Relaxed surfaces of Co2Ga4Ni3 (P-31m)

Miller indices refer to the conventional cell with roughly a = 7.1 Å, c = 5.0 Å. A slab's termination, or an adsorbate's site, needn't be the most stable one. Unless it was free, the lattice is the bulk crystal's, which may come from another functional.

A (10-10) slab (8 Co, 16 Ga and 12 Ni atoms, net moment 1.8 μB), relaxed in RPBE:
36
Lattice="5.0463 0 0 0 7.1851 0 0 0 24.5045" pbc="T T F"
Ga 0 0 6.796
Ga 3.397 2.402 6.982
Ga 1.649 4.783 6.982
Co 2.523 0 7.175
Ni 0.864 2.38 7.182
Ni 4.183 4.805 7.182
Ga 1.648 1.219 9.146
Ga 3.399 5.966 9.146
Ni 4.184 1.173 9.157
Co 0 3.593 9.157
Co 2.523 3.593 9.158
Ni 0.862 6.012 9.157
Ga 0 0 11.227
Co 2.523 0 11.237
Ni 0.921 2.355 11.243
Ga 3.438 2.425 11.161
Ga 1.608 4.761 11.161
Ni 4.125 4.83 11.243
Ga 1.608 1.168 13.344
Ni 4.125 1.238 13.262
Ga 0 3.593 13.277
Co 2.523 3.593 13.267
Ni 0.921 5.948 13.262
Ga 3.438 6.017 13.344
Co 0 0 15.348
Co 2.523 0 15.346
Ni 0.862 2.419 15.348
Ni 4.184 4.766 15.348
Ga 3.399 2.374 15.359
Ga 1.648 4.812 15.359
Ni 4.183 1.213 17.322
Co 2.523 3.593 17.329
Ni 0.864 5.972 17.322
Ga 1.649 1.19 17.522
Ga 3.397 5.995 17.522
Ga 0 3.593 17.709

A (10-10) slab with H added as an adsorbate (8 Co, 16 Ga, 1 H and 12 Ni atoms, net moment 1.9 μB), relaxed in RPBE with the first 24 atoms held:
37
Lattice="5.0463 0 0 0 7.1851 0 0 0 24.5045" pbc="T T F"
Ga 0 0 5.546
Ga 3.397 2.402 5.732
Ga 1.649 4.783 5.732
Co 2.523 0 5.925
Ni 0.864 2.38 5.932
Ni 4.183 4.805 5.932
Ga 1.648 1.219 7.896
Ni 4.184 1.173 7.907
Co 0 3.593 7.907
Co 2.523 3.593 7.908
Ni 0.862 6.012 7.907
Ga 3.399 5.966 7.896
Ga 3.438 2.425 9.911
Ga 1.608 4.761 9.911
Ga 0 0 9.977
Co 2.523 0 9.987
Ni 0.921 2.355 9.993
Ni 4.125 4.83 9.993
Ni 4.125 1.238 12.012
Ga 0 3.593 12.027
Co 2.523 3.593 12.017
Ni 0.921 5.948 12.012
Ga 1.608 1.168 12.094
Ga 3.438 6.017 12.094
Co 5.036 7.176 14.03
Ni 0.881 2.407 14.12
Ga 3.429 2.354 14.133
Ga 1.596 4.818 14.133
Ni 4.141 4.761 14.125
Co 2.512 7.178 14.09
Ni 4.253 1.087 16.115
Co 2.504 3.581 16.089
Ni 0.745 6.063 16.118
Ga 1.735 1.226 16.241
Ga 3.271 5.936 16.246
Ga 5.028 3.579 16.452
H 0.051 0.037 17.131

A (10-10) slab with H added as an adsorbate (8 Co, 16 Ga, 1 H and 12 Ni atoms, net moment 2.1 μB), relaxed in RPBE with the first 24 atoms held:
37
Lattice="5.0463 0 0 0 7.1851 0 0 0 24.5045" pbc="T T F"
Ga 0 0 5.546
Ga 3.397 2.402 5.732
Ga 1.649 4.783 5.732
Co 2.523 0 5.925
Ni 0.864 2.38 5.932
Ni 4.183 4.805 5.932
Ga 1.648 1.219 7.896
Ni 4.184 1.173 7.907
Co 0 3.593 7.907
Co 2.523 3.593 7.908
Ni 0.862 6.012 7.907
Ga 3.399 5.966 7.896
Ga 3.438 2.425 9.911
Ga 1.608 4.761 9.911
Ga 0 0 9.977
Co 2.523 0 9.987
Ni 0.921 2.355 9.993
Ni 4.125 4.83 9.993
Ni 4.125 1.238 12.012
Ga 0 3.593 12.027
Co 2.523 3.593 12.017
Ni 0.921 5.948 12.012
Ga 1.608 1.168 12.094
Ga 3.438 6.017 12.094
Ga 3.375 2.328 14.086
Ni 0.833 2.413 14.081
Ni 4.152 4.713 14.121
Ga 1.634 4.78 14.098
Co 2.461 7.154 14.111
Co 4.971 7.165 14.124
Ni 3.977 1.197 16.14
Co 2.527 3.448 16.112
Ni 0.814 5.891 16.068
Ga 1.433 1.099 16.179
Ga 3.336 5.916 16.261
Ga 0.03 3.573 16.407
H 3.333 2.39 17.144

A (10-10) slab with CH3 added as an adsorbate (1 C, 8 Co, 16 Ga, 3 H and 12 Ni atoms, net moment 1.9 μB), relaxed in RPBE with the first 24 atoms held:
40
Lattice="5.0463 0 0 0 7.1851 0 0 0 24.5045" pbc="T T F"
Ga 0 0 5.546
Ga 3.397 2.402 5.732
Ga 1.649 4.783 5.732
Co 2.523 0 5.925
Ni 0.864 2.38 5.932
Ni 4.183 4.805 5.932
Ga 1.648 1.219 7.896
Ni 4.184 1.173 7.907
Co 0 3.593 7.907
Co 2.523 3.593 7.908
Ni 0.862 6.012 7.907
Ga 3.399 5.966 7.896
Ga 3.438 2.425 9.911
Ga 1.608 4.761 9.911
Ga 0 0 9.977
Co 2.523 0 9.987
Ni 0.921 2.355 9.993
Ni 4.125 4.83 9.993
Ni 4.125 1.238 12.012
Ga 0 3.593 12.027
Co 2.523 3.593 12.017
Ni 0.921 5.948 12.012
Ga 1.608 1.168 12.094
Ga 3.438 6.017 12.094
Ni 0.843 2.385 14.046
Ni 4.104 4.677 14.104
Ga 1.582 4.77 14.074
Co 2.428 7.132 14.113
Co 4.923 7.156 14.147
Ga 3.401 2.252 14.175
Co 2.383 3.507 16.034
Ga 1.39 1.084 16.143
Ni 0.756 5.845 16.055
Ga 3.278 5.872 16.237
Ni 3.912 1.114 16.412
Ga 4.936 3.519 16.381
C 3.811 1.301 18.42
H 3.239 2.178 18.747
H 3.325 0.393 18.8
H 4.828 1.36 18.826

A (10-10) slab with CH3 added as an adsorbate (1 C, 8 Co, 16 Ga, 3 H and 12 Ni atoms, net moment 2.5 μB), relaxed in RPBE with the first 24 atoms held:
40
Lattice="5.0463 0 0 0 7.1851 0 0 0 24.5045" pbc="T T F"
Ga 0 0 5.546
Ga 3.397 2.402 5.732
Ga 1.649 4.783 5.732
Co 2.523 0 5.925
Ni 0.864 2.38 5.932
Ni 4.183 4.805 5.932
Ga 1.648 1.219 7.896
Ni 4.184 1.173 7.907
Co 0 3.593 7.907
Co 2.523 3.593 7.908
Ni 0.862 6.012 7.907
Ga 3.399 5.966 7.896
Ga 3.438 2.425 9.911
Ga 1.608 4.761 9.911
Ga 0 0 9.977
Co 2.523 0 9.987
Ni 0.921 2.355 9.993
Ni 4.125 4.83 9.993
Ni 4.125 1.238 12.012
Ga 0 3.593 12.027
Co 2.523 3.593 12.017
Ni 0.921 5.948 12.012
Ga 1.608 1.168 12.094
Ga 3.438 6.017 12.094
Ni 0.876 2.432 14.107
Ga 3.386 2.379 14.135
Ga 1.653 4.802 14.131
Ni 4.162 4.753 14.118
Co 2.517 7.183 14.076
Co 5.045 7.183 14.057
Ni 4.2 1.163 16.041
Ni 0.811 5.995 16.038
Ga 1.65 1.169 16.232
Ga 3.361 5.996 16.25
Co 2.508 3.593 16.316
Ga 5.033 3.572 16.34
C 2.541 3.634 18.37
H 3.444 4.133 18.746
H 2.529 2.608 18.754
H 1.669 4.178 18.753

A (10-10) slab with CH3 added as an adsorbate (1 C, 8 Co, 16 Ga, 3 H and 12 Ni atoms, net moment 1.6 μB), relaxed in RPBE with the first 24 atoms held:
40
Lattice="5.0463 0 0 0 7.1851 0 0 0 24.5045" pbc="T T F"
Ga 0 0 5.546
Ga 3.397 2.402 5.732
Ga 1.649 4.783 5.732
Co 2.523 0 5.925
Ni 0.864 2.38 5.932
Ni 4.183 4.805 5.932
Ga 1.648 1.219 7.896
Ni 4.184 1.173 7.907
Co 0 3.593 7.907
Co 2.523 3.593 7.908
Ni 0.862 6.012 7.907
Ga 3.399 5.966 7.896
Ga 3.438 2.425 9.911
Ga 1.608 4.761 9.911
Ga 0 0 9.977
Co 2.523 0 9.987
Ni 0.921 2.355 9.993
Ni 4.125 4.83 9.993
Ni 4.125 1.238 12.012
Ga 0 3.593 12.027
Co 2.523 3.593 12.017
Ni 0.921 5.948 12.012
Ga 1.608 1.168 12.094
Ga 3.438 6.017 12.094
Ni 0.866 2.414 14.031
Ga 3.401 2.274 14.145
Ni 4.129 4.684 14.112
Ga 1.627 4.765 14.097
Co 2.418 7.138 14.117
Co 4.903 7.172 14.155
Ga 1.283 1.06 16.092
Ni 0.788 5.851 16.058
Co 2.48 3.422 16.166
Ga 3.31 5.897 16.238
Ni 3.809 1.22 16.349
Ga 5.038 3.548 16.285
C 3.317 2.107 18.12
H 2.681 3.018 18.237
H 2.774 1.298 18.629
H 4.247 2.314 18.666
